Relaxed crystal structures

Pr2PdZn16 (R3m), relaxed in r2SCAN:
{"group": "R3m", "cell": {"a": 8.961, "c": 13.132}, "sites": [["Pr", "3a", 0, 0, 0], ["Pr", "3a", 0, 0, 0.3248], ["Pd", "3a", 0, 0, 0.5636], ["Zn", "3a", 0, 0, 0.7628], ["Zn", "9b", 0.1652, 0.8348, 0.1496], ["Zn", "9b", 0.1649, 0.8351, 0.4938], ["Zn", "9b", 0.1699, 0.8301, 0.8404], ["Zn", "18c", 0.0458, 0.379, 0.3267]]}

PrPdIn (P-62m), relaxed in r2SCAN:
{"group": "P-62m", "cell": {"a": 7.758, "c": 4.074}, "sites": [["Pr", "3f", 0.4138, 0, 0], ["Pd", "1a", 0, 0, 0], ["Pd", "2d", "1/3", "2/3", 0.5], ["In", "3g", 0.7517, 0, 0.5]]}

PrPdPb (P-62m), relaxed in r2SCAN:
{"group": "P-62m", "cell": {"a": 7.821, "c": 4.152}, "sites": [["Pr", "3f", 0.4086, 0, 0], ["Pd", "1a", 0, 0, 0], ["Pd", "2d", "1/3", "2/3", 0.5], ["Pb", "3g", 0.7437, 0, 0.5]]}

PrPdSb2 (P4/nmm), relaxed in r2SCAN:
{"group": "P4/nmm", "origin": 2, "cell": {"a": 4.494, "c": 10.034}, "sites": [["Pr", "2c", 0.25, 0.25, 0.2496], ["Pd", "2a", 0.75, 0.25, 0], ["Sb", "2b", 0.75, 0.25, 0.5], ["Sb", "2c", 0.25, 0.25, 0.8536]]}
